Relaxed structures from a DFT study of Cu(dmap)2 adsorbed on Al-terminated θ-CuAl2(001) precovered with 15.9 Al per nm²

They can include metastable forms and reference structures, such as a clean host or a free molecule. Learned potentials proposed many of the starting structures, and made any amorphous part.

A slab (Al109C10Cu31H24N2O2), relaxed in rev-vdW-DF2 with the first 60 atoms held:
178
Lattice="13.5152 0 0 0 13.5152 0 0 0 30" pbc="T T F"
Al 2.275 0.068 6
Al 5.474 0.428 6
Al 13.447 2.275 6
Al 3.131 2.635 6
Al 7.681 2.771 6
Al 10.88 3.131 6
Al 5.338 4.978 6
Al 8.537 5.338 6
Al 13.087 5.474 6
Al 2.771 5.834 6
Al 10.744 7.681 6
Al 0.428 8.041 6
Al 4.978 8.177 6
Al 8.177 8.537 6
Al 2.635 10.384 6
Al 5.834 10.744 6
Al 10.384 10.88 6
Al 0.068 11.24 6
Al 8.041 13.087 6
Al 11.24 13.447 6
Cu 0 0 7.218
Cu 9.461 1.352 7.218
Cu 5.406 2.703 7.218
Cu 1.352 4.055 7.218
Cu 10.812 5.406 7.218
Cu 6.758 6.758 7.218
Cu 2.703 8.109 7.218
Cu 12.164 9.461 7.218
Cu 8.109 10.812 7.218
Cu 4.055 12.164 7.218
Al 3.987 0.924 8.435
Al 7.186 1.284 8.435
Al 11.736 1.419 8.435
Al 1.419 1.779 8.435
Al 9.393 3.627 8.435
Al 12.591 3.987 8.435
Al 3.627 4.122 8.435
Al 6.826 4.482 8.435
Al 1.284 6.33 8.435
Al 4.482 6.69 8.435
Al 9.033 6.826 8.435
Al 12.232 7.186 8.435
Al 6.69 9.033 8.435
Al 9.889 9.393 8.435
Al 0.924 9.529 8.435
Al 4.122 9.889 8.435
Al 12.096 11.736 8.435
Al 1.779 12.096 8.435
Al 6.33 12.232 8.435
Al 9.529 12.591 8.435
Cu 0 0 9.653
Cu 9.461 1.352 9.653
Cu 5.406 2.703 9.653
Cu 1.352 4.055 9.653
Cu 10.812 5.406 9.653
Cu 6.758 6.758 9.653
Cu 2.703 8.109 9.653
Cu 12.164 9.461 9.653
Cu 8.109 10.812 9.653
Cu 4.055 12.164 9.653
Al 2.284 0.073 10.784
Al 5.533 0.426 10.773
Al 13.446 2.267 10.812
Al 3.107 2.645 10.792
Al 10.851 3.125 10.819
Al 8.516 5.31 10.81
Al 13.068 5.507 10.783
Al 2.788 5.843 10.82
Al 0.411 8.025 10.766
Al 4.986 8.189 10.811
Al 8.198 8.531 10.806
Al 5.846 10.716 10.85
Al 0.144 11.23 10.759
Al 8.073 13.1 10.815
Al 11.228 13.429 10.806
Al 7.67 2.779 10.852
Al 5.344 4.977 10.856
Al 10.718 7.688 10.857
Al 2.707 10.365 10.851
Al 10.355 10.864 10.865
Cu 6.735 6.727 12.033
Cu 0.09 0.019 12.142
Cu 1.281 4.071 12.107
Cu 10.778 5.431 12.101
Cu 12.117 9.453 12.126
Cu 9.461 1.384 12.161
Cu 5.393 2.77 12.176
Cu 2.746 8.101 12.151
Cu 8.1 10.832 12.175
Cu 4.11 12.122 12.165
Al 3.837 0.959 12.872
Al 12.475 3.878 12.931
Al 0.947 9.605 12.931
Al 1.127 6.42 13.011
Al 12.102 11.78 12.979
Al 6.426 12.489 12.997
Al 11.767 1.3 13.136
Al 9.2 3.733 13.145
Al 3.538 4.274 13.061
Al 8.952 6.807 13.135
Al 6.733 8.92 13.092
Al 1.845 12.101 13.173
Al 9.541 12.606 13.182
Al 7.253 1.515 13.319
Al 1.309 1.886 13.331
Al 4.575 6.808 13.251
Al 12.066 7.231 13.267
Al 9.809 9.39 13.327
Al 4.163 9.847 13.312
Al 6.637 4.669 13.434
Al 5.094 2.589 14.72
Al 12.239 9.59 14.72
Al 1.017 4.297 14.761
Al 10.908 5.242 14.777
Al 2.46 8.161 14.832
Al 7.788 10.857 14.821
Al 4.321 12.221 14.801
Al 9.637 1.363 14.867
Al 0.167 13.386 14.956
Al 2.958 1.001 15.3
Al 11.938 2.833 15.32
Al 0.998 10.637 15.339
Al 3.388 5.673 15.386
Al 8.374 8.081 15.446
Al 11.249 12.518 15.368
Al 6.604 0.063 15.524
Al 8.351 5.214 15.514
Al 0.151 6.832 15.529
Al 6.069 6.615 15.609
Al 5.783 9.252 15.568
Al 7.53 2.649 15.956
Al 11.123 7.545 16.11
Al 10.049 10.069 16.132
Al 3.474 10.139 16.323
Al 0.7 2.092 16.428
Al 3.019 3.335 16.564
Al 8.92 12.576 16.565
Al 5.609 4.343 16.754
Al 2.193 12.482 16.792
H 4.474 1.056 17.681
H 10.602 1.827 17.719
H 5.353 12.42 17.738
Cu 7.517 1.051 17.777
H 9.818 3.421 17.779
O 4.327 3.503 17.917
O 8.825 12.852 18.333
C 10.182 2.584 18.393
H 10.819 13.41 18.56
C 4.589 1.193 18.769
C 5.575 12.512 18.811
H 6.49 11.944 19.03
C 4.684 2.699 19.078
H 10.986 2.952 19.063
N 5.787 0.416 19.165
N 9.068 2.021 19.173
C 9.926 13.182 19.18
H 3.686 0.758 19.25
H 5.745 2.935 19.283
H 8.119 3.889 19.372
H 4.724 12.085 19.378
H 10.547 11.135 19.474
C 9.556 0.902 20.003
H 2.748 2.95 20.001
C 8.526 3.095 20.016
C 10.262 12.004 20.083
C 3.806 3.143 20.238
H 3.931 4.219 20.424
C 5.975 0.47 20.622
H 10.436 1.225 20.601
H 8.756 0.63 20.708
H 7.729 2.709 20.662
H 9.314 3.535 20.66
H 9.387 11.727 20.691
H 11.1 12.246 20.755
H 6.828 13.352 20.899
H 6.164 1.495 20.961
H 5.075 0.089 21.147
H 4.055 2.593 21.157

A slab (Al109C10Cu31H24N2O2), relaxed in rev-vdW-DF2 with the first 60 atoms held:
178
Lattice="13.5152 0 0 0 13.5152 0 0 0 30" pbc="T T F"
Al 2.275 0.068 6
Al 5.474 0.428 6
Al 13.447 2.275 6
Al 3.131 2.635 6
Al 7.681 2.771 6
Al 10.88 3.131 6
Al 5.338 4.978 6
Al 8.537 5.338 6
Al 13.087 5.474 6
Al 2.771 5.834 6
Al 10.744 7.681 6
Al 0.428 8.041 6
Al 4.978 8.177 6
Al 8.177 8.537 6
Al 2.635 10.384 6
Al 5.834 10.744 6
Al 10.384 10.88 6
Al 0.068 11.24 6
Al 8.041 13.087 6
Al 11.24 13.447 6
Cu 0 0 7.218
Cu 9.461 1.352 7.218
Cu 5.406 2.703 7.218
Cu 1.352 4.055 7.218
Cu 10.812 5.406 7.218
Cu 6.758 6.758 7.218
Cu 2.703 8.109 7.218
Cu 12.164 9.461 7.218
Cu 8.109 10.812 7.218
Cu 4.055 12.164 7.218
Al 3.987 0.924 8.435
Al 7.186 1.284 8.435
Al 11.736 1.419 8.435
Al 1.419 1.779 8.435
Al 9.393 3.627 8.435
Al 12.591 3.987 8.435
Al 3.627 4.122 8.435
Al 6.826 4.482 8.435
Al 1.284 6.33 8.435
Al 4.482 6.69 8.435
Al 9.033 6.826 8.435
Al 12.232 7.186 8.435
Al 6.69 9.033 8.435
Al 9.889 9.393 8.435
Al 0.924 9.529 8.435
Al 4.122 9.889 8.435
Al 12.096 11.736 8.435
Al 1.779 12.096 8.435
Al 6.33 12.232 8.435
Al 9.529 12.591 8.435
Cu 0 0 9.653
Cu 9.461 1.352 9.653
Cu 5.406 2.703 9.653
Cu 1.352 4.055 9.653
Cu 10.812 5.406 9.653
Cu 6.758 6.758 9.653
Cu 2.703 8.109 9.653
Cu 12.164 9.461 9.653
Cu 8.109 10.812 9.653
Cu 4.055 12.164 9.653
Al 5.449 0.455 10.821
Al 3.125 2.609 10.83
Al 7.695 2.801 10.774
Al 10.952 3.114 10.765
Al 5.291 4.958 10.803
Al 8.537 5.372 10.848
Al 13.097 5.52 10.813
Al 2.701 5.836 10.817
Al 4.976 8.193 10.802
Al 8.224 8.505 10.816
Al 2.642 10.387 10.829
Al 5.845 10.736 10.805
Al 10.365 10.837 10.829
Al 0.12 11.221 10.791
Al 8.056 13.113 10.794
Al 11.237 13.412 10.765
Al 2.301 0.071 10.865
Al 0.011 2.259 10.862
Al 10.754 7.67 10.89
Al 0.408 8.04 10.863
Cu 0.055 -0.001 12.128
Cu 9.532 1.312 12.087
Cu 5.407 2.68 12.14
Cu 1.353 4.07 12.12
Cu 10.784 5.441 12.129
Cu 6.705 6.716 12.131
Cu 2.666 8.127 12.135
Cu 12.131 9.423 12.145
Cu 8.125 10.854 12.148
Cu 4.098 12.149 12.126
Al 9.333 3.596 12.946
Al 4.318 6.517 12.902
Al 11.988 11.8 12.883
Al 6.424 12.482 12.911
Al 11.773 1.47 13.048
Al 12.577 4.013 13.039
Al 6.794 8.977 13.107
Al 0.926 9.594 13.129
Al 4.23 9.827 13.059
Al 7.371 1.44 13.165
Al 6.822 4.484 13.178
Al 1.872 12.138 13.241
Al 3.954 0.869 13.331
Al 1.49 1.796 13.277
Al 3.59 3.948 13.253
Al 1.191 6.466 13.32
Al 9.739 9.308 13.257
Al 9.467 12.634 13.301
Al 8.918 6.755 13.357
Al 12.106 7.184 13.399
Al 13.459 0.015 14.723
Al 1.23 4.164 14.727
Al 12.015 9.712 14.671
Al 5.557 2.623 14.753
Al 10.696 5.057 14.776
Al 6.244 6.75 14.794
Al 7.758 10.962 14.806
Al 4.544 12.012 14.754
Al 2.804 8.349 14.916
Al 9.776 1.324 15.026
Al 3.538 5.785 15.305
Al 6.796 0.087 15.399
Al 12.158 2.775 15.405
Al 8.183 3.404 15.36
Al 11.286 12.295 15.362
Al 5.47 9.376 15.499
Al 8.13 8.445 15.566
Al 0.877 10.694 15.596
Al 0.253 8.008 15.738
Al 2.291 13.011 15.844
Al 10.933 7.471 16.012
Al 8.552 5.933 16.225
Al 1.063 1.953 16.251
Al 3.424 3.323 16.277
Al 4.467 0.804 16.401
Al 9.984 10.118 16.371
Al 5.986 4.683 16.493
Al 8.982 12.694 16.592
Al 3.357 10.494 16.686
O 12.611 7.037 16.864
H 1.321 6.067 17.341
H 3.334 7.244 17.595
Cu 1.175 9.341 17.683
H 12.433 4.48 17.862
H 12.422 11.719 18.006
H 0.503 12.506 17.963
C 12.918 6.567 18.208
C 0.912 6.317 18.337
H 11.041 5.481 18.358
C 12.118 5.312 18.512
O 3.108 10.448 18.456
C 13.286 12.017 18.618
H 2.529 12.439 18.643
C 3.118 7.261 18.673
H 12.621 7.376 18.901
N 1.669 7.468 18.889
H 1.094 5.427 18.975
H 3.448 6.3 19.116
H 3.672 8.093 19.125
N 0.347 10.822 19.261
C 2.753 11.556 19.28
H 11.977 9.896 19.449
H 12.947 12.747 19.382
H 12.277 5.014 19.56
H 4.797 12.18 19.582
C 12.8 10.237 20.096
C 1.507 11.205 20.093
C 3.92 11.916 20.19
C 1.456 7.495 20.347
H 0.387 7.543 20.585
H 13.185 9.391 20.671
H 1.239 12.066 20.742
H 1.87 6.578 20.809
H 1.967 8.363 20.78
H 1.75 10.357 20.752
H 12.396 10.986 20.806
H 4.188 11.059 20.828
H 3.673 12.776 20.832

A slab (Al109C10Cu31H24N2O2), relaxed in rev-vdW-DF2 with the first 60 atoms held:
178
Lattice="13.5152 0 0 0 13.5152 0 0 0 30" pbc="T T F"
Al 2.275 0.068 6
Al 5.474 0.428 6
Al 13.447 2.275 6
Al 3.131 2.635 6
Al 7.681 2.771 6
Al 10.88 3.131 6
Al 5.338 4.978 6
Al 8.537 5.338 6
Al 13.087 5.474 6
Al 2.771 5.834 6
Al 10.744 7.681 6
Al 0.428 8.041 6
Al 4.978 8.177 6
Al 8.177 8.537 6
Al 2.635 10.384 6
Al 5.834 10.744 6
Al 10.384 10.88 6
Al 0.068 11.24 6
Al 8.041 13.087 6
Al 11.24 13.447 6
Cu 0 0 7.218
Cu 9.461 1.352 7.218
Cu 5.406 2.703 7.218
Cu 1.352 4.055 7.218
Cu 10.812 5.406 7.218
Cu 6.758 6.758 7.218
Cu 2.703 8.109 7.218
Cu 12.164 9.461 7.218
Cu 8.109 10.812 7.218
Cu 4.055 12.164 7.218
Al 3.987 0.924 8.435
Al 7.186 1.284 8.435
Al 11.736 1.419 8.435
Al 1.419 1.779 8.435
Al 9.393 3.627 8.435
Al 12.591 3.987 8.435
Al 3.627 4.122 8.435
Al 6.826 4.482 8.435
Al 1.284 6.33 8.435
Al 4.482 6.69 8.435
Al 9.033 6.826 8.435
Al 12.232 7.186 8.435
Al 6.69 9.033 8.435
Al 9.889 9.393 8.435
Al 0.924 9.529 8.435
Al 4.122 9.889 8.435
Al 12.096 11.736 8.435
Al 1.779 12.096 8.435
Al 6.33 12.232 8.435
Al 9.529 12.591 8.435
Cu 0 0 9.653
Cu 9.461 1.352 9.653
Cu 5.406 2.703 9.653
Cu 1.352 4.055 9.653
Cu 10.812 5.406 9.653
Cu 6.758 6.758 9.653
Cu 2.703 8.109 9.653
Cu 12.164 9.461 9.653
Cu 8.109 10.812 9.653
Cu 4.055 12.164 9.653
Al 5.449 0.458 10.847
Al 7.686 2.785 10.789
Al 10.933 3.107 10.784
Al 5.328 4.961 10.829
Al 8.521 5.344 10.829
Al 13.081 5.49 10.799
Al 2.785 5.811 10.759
Al 0.389 8.031 10.804
Al 4.981 8.208 10.788
Al 8.201 8.518 10.804
Al 2.621 10.409 10.806
Al 5.838 10.743 10.791
Al 10.374 10.873 10.817
Al 0.08 11.236 10.79
Al 8.05 13.109 10.821
Al 11.237 13.412 10.785
Al 2.286 0.083 10.851
Al 0.006 2.254 10.852
Al 3.129 2.622 10.853
Al 10.737 7.662 10.866
Cu 9.513 1.299 12.129
Cu 5.396 2.713 12.148
Cu 1.367 4.053 12.105
Cu 10.784 5.424 12.144
Cu 6.706 6.737 12.136
Cu 2.679 8.177 12.104
Cu 8.125 10.877 12.144
Cu 4.041 12.149 12.139
Cu 0.033 13.494 12.12
Cu 12.091 9.387 12.183
Al 4.313 6.575 12.94
Al 11.794 1.452 13.022
Al 9.289 3.61 12.96
Al 12.585 3.97 13.018
Al 1.233 6.382 12.996
Al 6.703 9.05 13.026
Al 0.878 9.644 12.982
Al 12 11.742 12.965
Al 6.366 12.423 12.951
Al 9.755 9.277 13.096
Al 4.179 9.857 13.133
Al 7.306 1.385 13.16
Al 6.79 4.514 13.234
Al 3.916 0.923 13.252
Al 1.435 1.806 13.271
Al 3.576 4.017 13.293
Al 8.935 6.684 13.321
Al 12.162 7.13 13.33
Al 1.823 12.146 13.272
Al 9.474 12.611 13.372
Al 13.474 0.009 14.746
Al 4.336 12.089 14.743
Al 5.528 2.621 14.756
Al 1.205 4.198 14.764
Al 10.758 5.005 14.809
Al 6.293 6.842 14.774
Al 2.56 8.357 14.796
Al 11.97 9.546 14.849
Al 7.757 10.966 14.838
Al 9.834 1.433 14.919
Al 8.447 8.424 15.335
Al 6.574 0.078 15.418
Al 12.248 2.733 15.407
Al 8.143 3.364 15.387
Al 3.498 5.921 15.392
Al 0.821 10.621 15.425
Al 0.533 6.703 15.516
Al 5.605 9.404 15.463
Al 11.353 12.27 15.464
Al 8.542 5.902 16.136
Al 1.186 1.889 16.185
Al 11.493 7.197 16.204
Al 2.126 12.778 16.224
Al 4.202 0.857 16.288
Al 3.433 3.435 16.253
Al 5.991 4.739 16.405
Al 8.908 12.894 16.38
Al 3.341 10.287 16.541
Al 9.892 10.355 16.501
Cu 9.276 7.759 17.539
H 13.089 4.984 18.023
O 11.308 7.099 17.963
O 9.891 9.748 18.16
H 0.246 7.617 18.35
H 0.289 9.893 18.437
H 6.312 7.5 18.509
H 6.779 9.214 18.543
H 11.47 4.535 18.615
C 12.379 5.105 18.858
C 12.04 6.576 19.074
C 6.811 8.275 19.109
H 8.273 10.669 19.087
C 13.287 7.431 19.328
C 9.223 10.158 19.348
N 8.207 7.868 19.361
H 7.689 5.826 19.465
C 0.358 9.772 19.53
H 10.279 12.031 19.55
H 12.836 4.671 19.761
H 1.425 9.578 19.791
H 0.509 6.851 19.932
H 11.381 6.665 19.959
N 12.978 8.71 19.962
H 0.064 10.725 19.996
C 8.211 6.578 20.075
H 6.263 8.408 20.063
C 10.103 11.118 20.136
H 9.245 6.245 20.236
C 8.931 8.892 20.153
H 11.071 10.637 20.336
H 9.899 8.457 20.451
H 7.701 6.665 21.054
H 8.357 9.141 21.069
H 9.628 11.403 21.088
C 12.95 8.593 21.41
H 12.242 7.809 21.717
H 0.433 8.333 21.835
H 12.623 9.542 21.861

A slab (Al109C10Cu31H24N2O2), relaxed in rev-vdW-DF2 with the first 60 atoms held:
178
Lattice="13.5152 0 0 0 13.5152 0 0 0 30" pbc="T T F"
Al 2.275 0.068 6
Al 5.474 0.428 6
Al 13.447 2.275 6
Al 3.131 2.635 6
Al 7.681 2.771 6
Al 10.88 3.131 6
Al 5.338 4.978 6
Al 8.537 5.338 6
Al 13.087 5.474 6
Al 2.771 5.834 6
Al 10.744 7.681 6
Al 0.428 8.041 6
Al 4.978 8.177 6
Al 8.177 8.537 6
Al 2.635 10.384 6
Al 5.834 10.744 6
Al 10.384 10.88 6
Al 0.068 11.24 6
Al 8.041 13.087 6
Al 11.24 13.447 6
Cu 0 0 7.218
Cu 9.461 1.352 7.218
Cu 5.406 2.703 7.218
Cu 1.352 4.055 7.218
Cu 10.812 5.406 7.218
Cu 6.758 6.758 7.218
Cu 2.703 8.109 7.218
Cu 12.164 9.461 7.218
Cu 8.109 10.812 7.218
Cu 4.055 12.164 7.218
Al 3.987 0.924 8.435
Al 7.186 1.284 8.435
Al 11.736 1.419 8.435
Al 1.419 1.779 8.435
Al 9.393 3.627 8.435
Al 12.591 3.987 8.435
Al 3.627 4.122 8.435
Al 6.826 4.482 8.435
Al 1.284 6.33 8.435
Al 4.482 6.69 8.435
Al 9.033 6.826 8.435
Al 12.232 7.186 8.435
Al 6.69 9.033 8.435
Al 9.889 9.393 8.435
Al 0.924 9.529 8.435
Al 4.122 9.889 8.435
Al 12.096 11.736 8.435
Al 1.779 12.096 8.435
Al 6.33 12.232 8.435
Al 9.529 12.591 8.435
Cu 0 0 9.653
Cu 9.461 1.352 9.653
Cu 5.406 2.703 9.653
Cu 1.352 4.055 9.653
Cu 10.812 5.406 9.653
Cu 6.758 6.758 9.653
Cu 2.703 8.109 9.653
Cu 12.164 9.461 9.653
Cu 8.109 10.812 9.653
Cu 4.055 12.164 9.653
Al 5.449 0.458 10.847
Al 7.686 2.785 10.789
Al 10.933 3.106 10.784
Al 5.328 4.961 10.829
Al 8.521 5.343 10.828
Al 13.081 5.49 10.8
Al 2.785 5.811 10.759
Al 0.389 8.031 10.805
Al 4.981 8.208 10.788
Al 8.201 8.518 10.804
Al 2.62 10.408 10.806
Al 5.838 10.743 10.791
Al 10.374 10.873 10.817
Al 0.079 11.236 10.791
Al 8.049 13.109 10.821
Al 11.237 13.412 10.785
Al 2.285 0.083 10.851
Al 0.005 2.254 10.852
Al 3.129 2.622 10.853
Al 10.737 7.662 10.866
Cu 9.513 1.298 12.13
Cu 5.396 2.713 12.148
Cu 1.367 4.052 12.105
Cu 10.784 5.424 12.144
Cu 6.706 6.738 12.136
Cu 2.679 8.176 12.104
Cu 8.125 10.877 12.143
Cu 4.04 12.149 12.139
Cu 0.033 13.494 12.12
Cu 12.091 9.386 12.182
Al 4.313 6.575 12.941
Al 11.794 1.452 13.022
Al 9.29 3.61 12.96
Al 12.585 3.97 13.018
Al 1.233 6.382 12.997
Al 6.703 9.051 13.027
Al 0.877 9.643 12.983
Al 12.001 11.741 12.967
Al 6.365 12.422 12.951
Al 9.755 9.276 13.092
Al 4.178 9.857 13.132
Al 7.305 1.385 13.159
Al 6.79 4.513 13.234
Al 3.915 0.923 13.251
Al 1.434 1.805 13.271
Al 3.576 4.017 13.293
Al 8.935 6.682 13.32
Al 12.162 7.131 13.331
Al 1.822 12.146 13.274
Al 9.474 12.609 13.373
Al 13.471 0.008 14.746
Al 4.336 12.088 14.743
Al 5.528 2.62 14.756
Al 1.205 4.197 14.764
Al 10.759 5.005 14.81
Al 6.295 6.844 14.774
Al 2.558 8.356 14.795
Al 7.757 10.966 14.839
Al 9.834 1.432 14.919
Al 11.962 9.546 14.852
Al 8.455 8.424 15.333
Al 6.573 0.078 15.418
Al 12.248 2.732 15.407
Al 8.144 3.363 15.387
Al 3.498 5.921 15.392
Al 0.815 10.62 15.427
Al 0.532 6.7 15.517
Al 5.604 9.404 15.463
Al 11.352 12.265 15.467
Al 8.543 5.901 16.136
Al 1.186 1.888 16.184
Al 11.492 7.197 16.205
Al 2.125 12.778 16.221
Al 4.201 0.857 16.288
Al 3.433 3.435 16.253
Al 5.99 4.739 16.402
Al 8.906 12.895 16.382
Al 3.339 10.287 16.539
Al 9.885 10.358 16.514
Cu 9.271 7.755 17.541
H 13.072 4.976 18.019
O 11.307 7.106 17.964
O 9.882 9.744 18.17
H 0.246 7.607 18.363
H 6.302 7.505 18.51
H 6.781 9.216 18.55
H 0.345 9.877 18.492
H 11.447 4.536 18.602
C 12.36 5.098 18.852
C 12.032 6.571 19.074
C 6.806 8.275 19.113
H 8.275 10.665 19.115
C 13.284 7.414 19.339
N 8.2 7.858 19.363
C 9.223 10.146 19.366
H 7.67 5.819 19.455
C 0.392 9.741 19.584
H 10.291 12.011 19.582
H 12.811 4.656 19.754
H 0.501 6.822 19.937
H 1.45 9.525 19.862
H 11.369 6.659 19.957
N 12.986 8.689 19.985
C 8.196 6.564 20.069
H 6.259 8.407 20.067
H 0.105 10.692 20.057
H 9.228 6.225 20.23
C 8.929 8.873 20.161
C 10.114 11.091 20.159
H 11.08 10.602 20.347
H 9.896 8.433 20.453
H 7.685 6.648 21.049
H 8.357 9.118 21.08
H 9.646 11.369 21.117
C 12.936 8.552 21.431
H 12.209 7.777 21.718
H 0.408 8.268 21.866
H 12.62 9.5 21.891
